Relaxed structures: P-4m2 HgCdTe2(100) [zincblende (110)] on I41/amd TbVO4(100)

3 cells of HgCdTe2(100) on 2 of TbVO4(100), with [001] along [001]; the film is strained by +3.1% and −4.0% in the plane and +1.3% along its normal. The learned potential PET-MAD placed the film on the substrate, for up to three pairs of terminations. DFT then relaxed up to 6 Å on each side of the interface, with the rest of the substrate held and the rest of the film rigid, and the same atoms of each slab alone.

The interface (15 Cd, 15 Hg, 96 O, 24 Tb, 30 Te and 24 V atoms), relaxed in r2SCAN+rVV10:
204
Lattice="6.2928 0 0 0 14.2551 0 0 0 57.6" pbc="T T F"
O 5.886 0 7.134
O 5.13 3.56 7.133
O 5.886 7.128 7.134
O 5.13 10.687 7.133
O 3.586 1.299 8.267
O 1.139 2.259 8.266
V 6.288 3.562 8.318
O 1.138 4.865 8.261
O 3.589 5.822 8.264
V 4.729 7.125 8.32
O 3.586 8.427 8.267
O 1.139 9.386 8.266
V 6.288 10.689 8.318
O 1.138 11.992 8.261
O 3.589 12.949 8.264
V 4.729 14.252 8.32
Tb 3.191 3.56 8.455
Tb 1.532 7.125 8.454
Tb 3.191 10.688 8.455
Tb 1.532 14.252 8.454
O 5.225 3.564 9.695
O 5.793 7.122 9.696
O 5.225 10.691 9.695
O 5.793 14.249 9.696
O 2.68 3.564 10.628
O 2.043 7.124 10.629
O 2.68 10.692 10.628
O 2.043 14.251 10.629
V 3.149 0 11.937
Tb 6.285 -0.001 11.919
O 4.236 1.311 11.943
O 0.488 2.252 11.943
V 1.573 3.563 11.936
Tb 4.731 3.564 11.917
O 0.484 4.873 11.944
O 4.236 5.816 11.948
V 3.149 7.127 11.937
Tb 6.285 7.127 11.919
O 4.236 8.438 11.943
O 0.488 9.379 11.943
V 1.573 10.691 11.936
Tb 4.731 10.691 11.917
O 0.484 12 11.944
O 4.236 12.944 11.948
O 2.053 0 13.24
O 2.667 3.564 13.24
O 2.053 7.128 13.24
O 2.667 10.691 13.24
O 5.813 0 14.175
O 5.199 3.564 14.175
O 5.813 7.128 14.175
O 5.199 10.691 14.175
Tb 1.573 0 15.489
V 4.72 0 15.489
O 3.626 1.314 15.489
O 1.093 2.249 15.489
V 0 3.564 15.489
Tb 3.146 3.564 15.489
O 1.093 4.878 15.489
O 3.626 5.813 15.489
Tb 1.573 7.128 15.489
V 4.72 7.128 15.489
O 3.626 8.442 15.489
O 1.093 9.377 15.489
V 0 10.691 15.489
Tb 3.146 10.691 15.489
O 1.093 12.006 15.489
O 3.626 12.941 15.489
O 5.813 0 16.803
O 5.199 3.564 16.803
O 5.813 7.128 16.803
O 5.199 10.691 16.803
O 2.053 0 17.738
O 2.667 3.564 17.738
O 2.053 7.128 17.738
O 2.667 10.691 17.738
Tb 0 0 19.053
V 3.146 0 19.053
O 4.24 1.314 19.053
O 0.48 2.249 19.053
V 1.573 3.564 19.053
Tb 4.72 3.564 19.053
O 0.48 4.878 19.053
O 4.24 5.813 19.053
Tb 0 7.128 19.053
V 3.146 7.128 19.053
O 4.24 8.442 19.053
O 0.48 9.377 19.053
V 1.573 10.691 19.053
Tb 4.72 10.691 19.053
O 0.48 12.006 19.053
O 4.24 12.941 19.053
O 2.053 0 20.367
O 2.667 3.564 20.367
O 2.053 7.128 20.367
O 2.667 10.691 20.367
O 5.813 0 21.302
O 5.199 3.564 21.302
O 5.813 7.128 21.302
O 5.199 10.691 21.302
V 4.72 0.007 22.608
O 3.625 1.313 22.605
O 1.08 2.256 22.623
Tb 3.138 3.565 22.609
V 6.282 3.564 22.62
O 1.08 4.873 22.622
O 3.625 5.816 22.605
Tb 1.578 7.132 22.623
V 4.72 7.122 22.609
O 3.636 8.434 22.614
O 1.094 9.38 22.607
V 0.005 10.692 22.609
Tb 3.153 10.692 22.616
O 1.094 12.004 22.605
O 3.636 12.95 22.615
Tb 1.578 14.251 22.623
O 5.818 0.017 23.92
O 5.178 3.565 23.932
O 5.818 7.113 23.921
O 5.211 10.693 23.923
O 2.702 10.694 24.843
O 2.69 3.568 24.863
O 2.049 7.154 24.877
O 2.049 14.234 24.877
Tb 6.287 -0.001 26.127
O 0.435 2.265 26.124
V 1.547 3.567 26.139
Tb 4.674 3.567 26.144
O 0.434 4.869 26.126
Tb 6.287 7.135 26.127
O 4.182 1.322 26.184
O 4.182 5.812 26.186
V 3.126 7.163 26.215
O 4.29 8.428 26.229
O 0.483 9.374 26.164
V 1.601 10.695 26.164
Tb 4.721 10.695 26.164
O 0.484 12.016 26.161
O 4.289 12.962 26.231
V 3.126 14.227 26.215
O 2.695 10.695 27.421
O 2.566 3.567 27.493
O 2.014 7.247 27.487
O 2.013 14.145 27.487
Te 5.879 1.278 29.237
Te 5.881 5.876 29.24
Te 5.999 10.704 29.234
Cd 1.255 3.576 29.488
Cd 1.158 8.25 29.467
Cd 1.156 13.158 29.471
Hg 4.446 1.176 31.638
Hg 4.445 5.99 31.639
Te 2.899 8.352 31.64
Hg 4.513 10.71 31.578
Te 2.9 13.065 31.641
Te 2.931 3.581 31.693
Te 6.038 1.197 33.967
Cd 1.287 3.573 33.965
Te 6.038 5.949 33.967
Cd 1.287 8.324 33.965
Te 6.038 10.7 33.967
Cd 1.287 13.076 33.965
Hg 4.434 1.231 36.302
Te 2.869 3.602 36.297
Hg 4.434 5.982 36.302
Te 2.869 8.354 36.297
Hg 4.434 10.734 36.302
Te 2.869 13.106 36.297
Te 6.038 1.197 38.634
Cd 1.287 3.573 38.632
Te 6.038 5.949 38.634
Cd 1.287 8.324 38.632
Te 6.038 10.7 38.634
Cd 1.287 13.076 38.632
Hg 4.434 1.231 40.969
Te 2.869 3.602 40.964
Hg 4.434 5.982 40.969
Te 2.869 8.354 40.964
Hg 4.434 10.734 40.969
Te 2.869 13.106 40.964
Te 6.038 1.197 43.3
Cd 1.287 3.573 43.298
Te 6.038 5.949 43.3
Cd 1.287 8.324 43.298
Te 6.038 10.7 43.3
Cd 1.287 13.076 43.298
Hg 4.434 1.231 45.636
Te 2.869 3.602 45.631
Hg 4.434 5.982 45.636
Te 2.869 8.354 45.631
Hg 4.434 10.734 45.636
Te 2.869 13.106 45.631
Te 6.083 1.229 47.946
Te 6.083 5.981 47.946
Te 6.083 10.732 47.946
Cd 1.355 3.604 48.033
Cd 1.355 8.356 48.033
Cd 1.355 13.108 48.033
Hg 3.958 1.247 49.745
Hg 3.958 5.998 49.745
Hg 3.958 10.75 49.745
Te 2.714 3.616 50.511
Te 2.714 8.368 50.511
Te 2.714 13.12 50.511

The strained slab of P-4m2 HgCdTe2(100) [zincblende (110)] alone (15 Cd, 15 Hg and 30 Te atoms), relaxed in r2SCAN+rVV10:
60
Lattice="6.2928 0 0 0 14.2551 0 0 0 34.56" pbc="T T F"
Te 5.876 1.215 6.566
Te 5.876 5.967 6.567
Te 5.876 10.719 6.566
Cd 0.816 3.592 7.369
Cd 0.817 8.344 7.368
Cd 0.816 13.095 7.368
Hg 4.532 1.213 9.02
Hg 4.532 5.965 9.02
Hg 4.533 10.716 9.02
Te 2.918 3.588 9.176
Te 2.918 8.339 9.176
Te 2.919 13.091 9.176
Te 6.019 1.199 11.458
Cd 1.268 3.575 11.456
Te 6.019 5.951 11.458
Cd 1.268 8.326 11.456
Te 6.019 10.703 11.458
Cd 1.268 13.078 11.456
Hg 4.415 1.233 13.793
Te 2.85 3.604 13.788
Hg 4.415 5.985 13.793
Te 2.85 8.356 13.788
Hg 4.415 10.736 13.793
Te 2.85 13.108 13.788
Te 6.019 1.199 16.125
Cd 1.268 3.575 16.122
Te 6.019 5.951 16.125
Cd 1.268 8.326 16.122
Te 6.019 10.703 16.125
Cd 1.268 13.078 16.122
Hg 4.415 1.233 18.46
Te 2.85 3.604 18.455
Hg 4.415 5.985 18.46
Te 2.85 8.356 18.455
Hg 4.415 10.736 18.46
Te 2.85 13.108 18.455
Te 6.019 1.199 20.791
Cd 1.268 3.575 20.789
Te 6.019 5.951 20.791
Cd 1.268 8.326 20.789
Te 6.019 10.703 20.791
Cd 1.268 13.078 20.789
Hg 4.415 1.233 23.127
Te 2.85 3.604 23.122
Hg 4.415 5.985 23.127
Te 2.85 8.356 23.122
Hg 4.415 10.736 23.127
Te 2.85 13.108 23.122
Te 6.064 1.231 25.437
Te 6.064 5.983 25.437
Te 6.064 10.735 25.437
Cd 1.336 3.607 25.524
Cd 1.336 8.358 25.524
Cd 1.336 13.11 25.524
Hg 3.939 1.249 27.236
Hg 3.939 6.001 27.236
Hg 3.939 10.752 27.236
Te 2.695 3.619 28.002
Te 2.695 8.37 28.002
Te 2.695 13.122 28.002

The interface (15 Cd, 15 Hg, 96 O, 24 Tb, 30 Te and 24 V atoms), relaxed in r2SCAN+rVV10:
204
Lattice="6.2928 0 0 0 14.2551 0 0 0 57.6" pbc="T T F"
O 5.886 0 7.059
O 5.13 3.56 7.058
O 5.886 7.128 7.059
O 5.13 10.687 7.058
O 3.586 1.299 8.192
O 1.139 2.259 8.191
V 6.288 3.562 8.244
O 1.138 4.865 8.186
O 3.589 5.822 8.189
V 4.729 7.125 8.246
O 3.586 8.427 8.192
O 1.139 9.386 8.191
V 6.288 10.689 8.244
O 1.138 11.992 8.186
O 3.589 12.949 8.189
V 4.729 14.252 8.246
Tb 3.191 3.56 8.381
Tb 1.532 7.125 8.38
Tb 3.191 10.688 8.381
Tb 1.532 14.252 8.38
O 5.225 3.564 9.62
O 5.793 7.122 9.622
O 5.225 10.691 9.62
O 5.793 14.249 9.622
O 2.68 3.564 10.553
O 2.043 7.124 10.554
O 2.68 10.692 10.553
O 2.043 14.251 10.554
Tb 6.285 -0.001 11.844
Tb 4.731 3.564 11.842
Tb 6.285 7.127 11.844
Tb 4.731 10.691 11.842
V 3.149 0 11.863
O 4.236 1.311 11.868
O 0.488 2.252 11.868
V 1.573 3.563 11.862
O 0.484 4.873 11.87
O 4.236 5.816 11.873
V 3.149 7.127 11.863
O 4.236 8.438 11.868
O 0.488 9.379 11.868
V 1.573 10.691 11.862
O 0.484 12 11.87
O 4.236 12.944 11.873
O 2.053 0 13.165
O 2.667 3.564 13.165
O 2.053 7.128 13.165
O 2.667 10.691 13.165
O 5.813 0 14.1
O 5.199 3.564 14.1
O 5.813 7.128 14.1
O 5.199 10.691 14.1
Tb 1.573 0 15.414
V 4.72 0 15.414
O 3.626 1.314 15.414
O 1.093 2.249 15.414
V 0 3.564 15.414
Tb 3.146 3.564 15.414
O 1.093 4.878 15.414
O 3.626 5.813 15.414
Tb 1.573 7.128 15.414
V 4.72 7.128 15.414
O 3.626 8.442 15.414
O 1.093 9.377 15.414
V 0 10.691 15.414
Tb 3.146 10.691 15.414
O 1.093 12.006 15.414
O 3.626 12.941 15.414
O 5.813 0 16.729
O 5.199 3.564 16.729
O 5.813 7.128 16.729
O 5.199 10.691 16.729
O 2.053 0 17.664
O 2.667 3.564 17.664
O 2.053 7.128 17.664
O 2.667 10.691 17.664
Tb 0 0 18.978
V 3.146 0 18.978
O 4.24 1.314 18.978
O 0.48 2.249 18.978
V 1.573 3.564 18.978
Tb 4.72 3.564 18.978
O 0.48 4.878 18.978
O 4.24 5.813 18.978
Tb 0 7.128 18.978
V 3.146 7.128 18.978
O 4.24 8.442 18.978
O 0.48 9.377 18.978
V 1.573 10.691 18.978
Tb 4.72 10.691 18.978
O 0.48 12.006 18.978
O 4.24 12.941 18.978
O 2.053 0 20.292
O 2.667 3.564 20.292
O 2.053 7.128 20.292
O 2.667 10.691 20.292
O 5.813 0 21.227
O 5.199 3.564 21.227
O 5.813 7.128 21.227
O 5.199 10.691 21.227
V 4.718 0 22.532
O 3.629 1.31 22.527
O 1.081 2.254 22.537
V 6.287 3.566 22.541
O 1.087 4.875 22.54
O 3.633 5.817 22.532
Tb 1.58 7.128 22.544
V 4.719 7.127 22.53
O 3.634 8.438 22.531
O 1.088 9.381 22.539
V 6.288 10.69 22.54
O 1.082 12.001 22.537
O 3.63 12.945 22.527
Tb 1.577 0 22.554
Tb 3.138 3.558 22.553
Tb 3.138 10.697 22.554
O 5.814 0.001 23.844
O 5.828 7.128 23.836
O 5.19 3.564 23.853
O 5.192 10.691 23.853
O 2.672 3.517 24.793
O 2.069 7.133 24.788
O 2.674 10.737 24.793
O 2.051 14.252 24.788
Tb 0.004 7.127 26.015
Tb 0.024 -0.001 26.054
V 3.142 -0.001 26.134
O 4.261 1.316 26.148
V 1.584 3.561 26.13
Tb 4.693 3.563 26.072
O 0.479 4.885 26.06
O 4.244 5.83 26.147
V 3.119 7.129 26.148
O 0.481 9.369 26.063
V 1.586 10.693 26.131
Tb 4.695 10.694 26.075
O 0.436 2.268 26.23
O 4.251 8.424 26.162
O 0.44 11.989 26.23
O 4.267 12.941 26.158
O 2.041 -0.001 27.375
O 2.678 3.587 27.387
O 1.973 7.128 27.389
O 2.681 10.666 27.385
Te 5.71 4.793 29.2
Te 5.718 9.598 29.206
Te 5.727 0.074 29.28
Hg 0.836 7.196 29.64
Hg 0.807 2.445 29.772
Hg 0.794 11.959 29.779
Cd 4.319 4.846 31.611
Cd 4.316 9.54 31.611
Cd 4.251 0.065 31.657
Te 2.788 2.467 31.708
Te 2.737 7.193 31.664
Te 2.786 11.922 31.706
Te 5.853 0.077 33.987
Hg 1.125 2.457 33.992
Te 5.853 4.829 33.987
Hg 1.125 7.209 33.992
Te 5.853 9.58 33.987
Hg 1.125 11.961 33.992
Cd 4.272 0.047 36.321
Te 2.73 2.424 36.323
Cd 4.272 4.799 36.321
Te 2.73 7.175 36.323
Cd 4.272 9.551 36.321
Te 2.73 11.927 36.323
Te 5.853 0.077 38.654
Hg 1.125 2.457 38.658
Te 5.853 4.829 38.654
Hg 1.125 7.209 38.658
Te 5.853 9.58 38.654
Hg 1.125 11.961 38.658
Cd 4.272 0.047 40.988
Te 2.73 2.424 40.99
Cd 4.272 4.799 40.988
Te 2.73 7.175 40.99
Cd 4.272 9.551 40.988
Te 2.73 11.927 40.99
Te 5.853 0.077 43.32
Hg 1.125 2.457 43.325
Te 5.853 4.829 43.32
Hg 1.125 7.209 43.325
Te 5.853 9.58 43.32
Hg 1.125 11.961 43.325
Cd 4.272 0.047 45.655
Te 2.73 2.424 45.657
Cd 4.272 4.799 45.655
Te 2.73 7.175 45.657
Cd 4.272 9.551 45.655
Te 2.73 11.927 45.657
Te 5.92 0.06 47.941
Te 5.92 4.811 47.941
Te 5.92 9.563 47.941
Hg 1.243 2.437 48.091
Hg 1.243 7.189 48.091
Hg 1.243 11.94 48.091
Cd 3.823 0.072 49.763
Cd 3.823 4.824 49.763
Cd 3.823 9.576 49.763
Te 2.564 2.446 50.557
Te 2.564 7.198 50.557
Te 2.564 11.95 50.557

The strained slab of P-4m2 HgCdTe2(100) [zincblende (110)] alone (15 Cd, 15 Hg and 30 Te atoms), relaxed in r2SCAN+rVV10:
60
Lattice="6.2928 0 0 0 14.2551 0 0 0 34.56" pbc="T T F"
Te 5.722 0.075 6.573
Te 5.722 4.826 6.573
Te 5.722 9.578 6.573
Hg 0.646 2.451 7.36
Hg 0.645 7.203 7.361
Hg 0.645 11.956 7.361
Cd 4.343 0.066 9.023
Cd 4.342 4.817 9.023
Cd 4.342 9.569 9.023
Te 2.783 2.442 9.147
Te 2.783 7.193 9.147
Te 2.783 11.945 9.147
Te 5.856 0.065 11.432
Hg 1.128 2.446 11.437
Te 5.856 4.817 11.432
Hg 1.128 7.197 11.437
Te 5.856 9.569 11.432
Hg 1.128 11.949 11.437
Cd 4.274 0.036 13.767
Te 2.732 2.412 13.769
Cd 4.274 4.787 13.767
Te 2.732 7.164 13.769
Cd 4.274 9.539 13.767
Te 2.732 11.915 13.769
Te 5.856 0.065 16.099
Hg 1.128 2.446 16.104
Te 5.856 4.817 16.099
Hg 1.128 7.197 16.104
Te 5.856 9.569 16.099
Hg 1.128 11.949 16.104
Cd 4.274 0.036 18.433
Te 2.732 2.412 18.436
Cd 4.274 4.787 18.433
Te 2.732 7.164 18.436
Cd 4.274 9.539 18.433
Te 2.732 11.915 18.436
Te 5.856 0.065 20.766
Hg 1.128 2.446 20.771
Te 5.856 4.817 20.766
Hg 1.128 7.197 20.771
Te 5.856 9.569 20.766
Hg 1.128 11.949 20.771
Cd 4.274 0.036 23.1
Te 2.732 2.412 23.102
Cd 4.274 4.787 23.1
Te 2.732 7.164 23.102
Cd 4.274 9.539 23.1
Te 2.732 11.915 23.102
Te 5.922 0.048 25.386
Te 5.922 4.8 25.386
Te 5.922 9.551 25.386
Hg 1.246 2.425 25.536
Hg 1.246 7.177 25.536
Hg 1.246 11.928 25.536
Cd 3.825 0.06 27.208
Cd 3.825 4.812 27.208
Cd 3.825 9.564 27.208
Te 2.567 2.435 28.003
Te 2.567 7.186 28.003
Te 2.567 11.938 28.003
